Relaxed structures: P-3m1 HfS2(0001) on P-3m1 CaMg2Bi2(0001)

7 cells of HfS2(0001) on 4 of CaMg2Bi2(0001), with [41-50] along [11-20]; the film is strained by −1.4% and −1.4% in the plane and +0.9% along its normal. The learned potential PET-MAD placed the film on the substrate, for up to three pairs of terminations. DFT then relaxed up to 6 Å on each side of the interface, with the rest of the substrate held and the rest of the film rigid, and the same atoms of each slab alone.

The interface (24 Bi, 12 Ca, 28 Hf, 24 Mg and 56 S atoms), relaxed in r2SCAN+rVV10:
144
Lattice="9.4682 0 0 -4.7341 8.1997 0 0 0 57.6" pbc="T T F"
Mg 2.366 1.37 6.923
Mg 7.1 1.37 6.923
Mg -0.001 5.47 6.923
Mg 4.733 5.47 6.923
Bi 0.001 2.736 7.542
Bi 4.735 2.736 7.542
Bi -2.366 6.836 7.542
Bi 2.368 6.836 7.542
Ca 0.005 0.002 9.511
Ca 4.739 0.002 9.511
Ca -2.362 4.101 9.511
Ca 2.372 4.101 9.511
Bi 2.367 1.367 11.371
Bi 7.101 1.367 11.371
Bi 0 5.466 11.371
Bi 4.734 5.466 11.371
Mg 0 2.733 12.364
Mg 4.734 2.733 12.364
Mg -2.367 6.833 12.364
Mg 2.367 6.833 12.364
Mg 2.367 1.367 14.333
Mg 7.101 1.367 14.333
Mg 0 5.466 14.333
Mg 4.734 5.466 14.333
Bi 0 2.733 15.326
Bi 4.734 2.733 15.326
Bi -2.367 6.833 15.326
Bi 2.367 6.833 15.326
Ca 0 0 17.174
Ca 4.734 0 17.174
Ca -2.367 4.1 17.174
Ca 2.367 4.1 17.174
Bi 2.367 1.367 19.021
Bi 7.101 1.367 19.021
Bi 0 5.466 19.021
Bi 4.734 5.466 19.021
Mg 0 2.733 20.015
Mg 4.734 2.733 20.015
Mg -2.367 6.833 20.015
Mg 2.367 6.833 20.015
Mg 2.367 1.367 21.984
Mg 7.101 1.367 21.984
Mg 0 5.466 21.984
Mg 4.734 5.466 21.984
Bi 2.369 6.831 22.944
Bi -0.001 2.729 22.957
Bi 4.734 2.736 22.959
Bi -2.36 6.83 22.958
Ca 4.752 0.01 24.831
Ca 2.351 4.098 24.832
Ca -4.719 8.177 24.828
Ca -2.36 4.096 24.86
Bi 7.139 1.3 26.591
Bi 0.041 5.515 26.601
Bi 4.672 5.469 26.593
Bi 2.371 1.363 26.695
Mg 4.842 2.731 27.565
Mg -0.037 2.795 27.571
Mg -2.396 6.741 27.569
Mg 2.379 6.824 27.885
S 8.453 0.168 30.037
S 5.722 2.54 30.025
S -0.315 3.678 30.021
S 3.025 4.897 30.04
S -3.028 6.072 30.022
S 0.374 7.234 30.039
S 2.38 1.365 30.096
Hf 7.778 2.123 31.535
Hf 5.053 4.502 31.536
Hf -0.99 5.666 31.527
Hf 4.375 0.969 31.561
Hf 1.709 3.295 31.561
Hf 2.369 6.835 31.591
Hf -3.709 8.021 31.556
S 7.092 4.099 32.94
S 6.418 0.604 33.004
S 0.304 1.757 33
S 3.731 2.947 33.009
S 0.991 5.258 32.999
S 4.405 6.434 33.004
S -1.689 7.584 32.997
S 8.437 0.192 35.978
S 2.351 1.363 35.978
S 5.732 2.535 35.978
S -0.355 3.706 35.978
S 3.027 4.878 35.978
S -3.06 6.049 35.978
S 0.322 7.22 35.978
Hf 4.38 0.975 37.438
Hf 7.762 2.146 37.438
Hf 1.675 3.318 37.438
Hf 5.057 4.489 37.438
Hf -1.03 5.66 37.438
Hf 2.352 6.832 37.438
Hf -3.735 8.003 37.438
S 6.408 0.584 38.898
S 0.321 1.755 38.898
S 3.703 2.927 38.898
S 7.084 4.098 38.898
S 0.998 5.269 38.898
S 4.379 6.441 38.898
S -1.708 7.612 38.898
S 8.437 0.192 41.914
S 2.351 1.363 41.914
S 5.732 2.535 41.914
S -0.355 3.706 41.914
S 3.027 4.878 41.914
S -3.06 6.049 41.914
S 0.322 7.22 41.914
Hf 4.38 0.975 43.374
Hf 7.762 2.146 43.374
Hf 1.675 3.318 43.374
Hf 5.057 4.489 43.374
Hf -1.03 5.66 43.374
Hf 2.352 6.832 43.374
Hf -3.735 8.003 43.374
S 6.408 0.584 44.834
S 0.321 1.755 44.834
S 3.703 2.927 44.834
S 7.084 4.098 44.834
S 0.998 5.269 44.834
S 4.379 6.441 44.834
S -1.708 7.612 44.834
S 8.441 0.188 47.842
S 2.355 1.36 47.842
S 5.736 2.531 47.842
S -0.351 3.703 47.842
S 3.031 4.874 47.842
S -3.056 6.045 47.842
S 0.326 7.217 47.842
Hf 4.39 0.967 49.301
Hf 7.771 2.138 49.301
Hf 1.684 3.309 49.301
Hf 5.066 4.481 49.301
Hf -1.021 5.652 49.301
Hf 2.361 6.824 49.301
Hf -3.726 7.995 49.301
S 6.414 0.581 50.761
S 0.327 1.753 50.761
S 3.708 2.924 50.761
S 7.09 4.095 50.761
S 1.003 5.267 50.761
S 4.385 6.438 50.761
S -1.702 7.61 50.761

The strained slab of P-3m1 HfS2(0001) alone (28 Hf and 56 S atoms), relaxed in r2SCAN+rVV10:
84
Lattice="9.4682 0 0 -4.7341 8.1997 0 0 0 34.56" pbc="T T F"
S 8.461 0.178 6.931
S 2.372 1.351 6.93
S 5.754 2.523 6.93
S -0.331 3.694 6.931
S 3.05 4.863 6.931
S -3.039 6.037 6.934
S 0.342 7.205 6.931
Hf 4.405 0.956 8.388
Hf 7.785 2.126 8.387
Hf 1.699 3.299 8.392
Hf 5.08 4.472 8.396
Hf -1.008 5.64 8.393
Hf 2.374 6.813 8.39
Hf -3.71 7.985 8.395
S 6.43 0.571 9.847
S 0.342 1.743 9.849
S 3.725 2.912 9.849
S 7.107 4.084 9.849
S 1.019 5.257 9.849
S -1.684 7.6 9.85
S 4.4 6.429 9.852
S 8.46 0.187 12.847
S 2.373 1.359 12.847
S 5.755 2.53 12.847
S -0.332 3.701 12.847
S 3.049 4.873 12.847
S -3.037 6.044 12.847
S 0.344 7.216 12.847
Hf 4.403 0.97 14.307
Hf 7.784 2.141 14.307
Hf 1.698 3.313 14.307
Hf 5.079 4.484 14.307
Hf -1.008 5.655 14.307
Hf 2.374 6.827 14.307
Hf -3.713 7.998 14.307
S 6.43 0.579 15.767
S 0.344 1.75 15.767
S 3.725 2.922 15.767
S -2.361 4.093 15.767
S 1.02 5.265 15.767
S 4.401 6.436 15.767
S -1.685 7.607 15.767
S 8.46 0.187 18.783
S 2.373 1.359 18.783
S 5.755 2.53 18.783
S -0.332 3.701 18.783
S 3.049 4.873 18.783
S -3.037 6.044 18.783
S 0.344 7.216 18.783
Hf 4.403 0.97 20.243
Hf 7.784 2.141 20.243
Hf 1.698 3.313 20.243
Hf 5.079 4.484 20.243
Hf -1.008 5.655 20.243
Hf 2.374 6.827 20.243
Hf -3.713 7.998 20.243
S 6.43 0.579 21.703
S 0.344 1.75 21.703
S 3.725 2.922 21.703
S -2.361 4.093 21.703
S 1.02 5.265 21.703
S 4.401 6.436 21.703
S -1.685 7.607 21.703
S 8.464 0.183 24.711
S 2.377 1.355 24.711
S 5.759 2.526 24.711
S -0.328 3.698 24.711
S 3.053 4.869 24.711
S -3.033 6.04 24.711
S 0.348 7.212 24.711
Hf 4.412 0.962 26.17
Hf 7.794 2.133 26.17
Hf 1.707 3.305 26.17
Hf 5.088 4.476 26.17
Hf -0.998 5.647 26.17
Hf 2.383 6.819 26.17
Hf -3.704 7.99 26.17
S 6.436 0.576 27.63
S 0.349 1.748 27.63
S 3.731 2.919 27.63
S -2.356 4.09 27.63
S 1.026 5.262 27.63
S 4.407 6.433 27.63
S -1.679 7.605 27.63
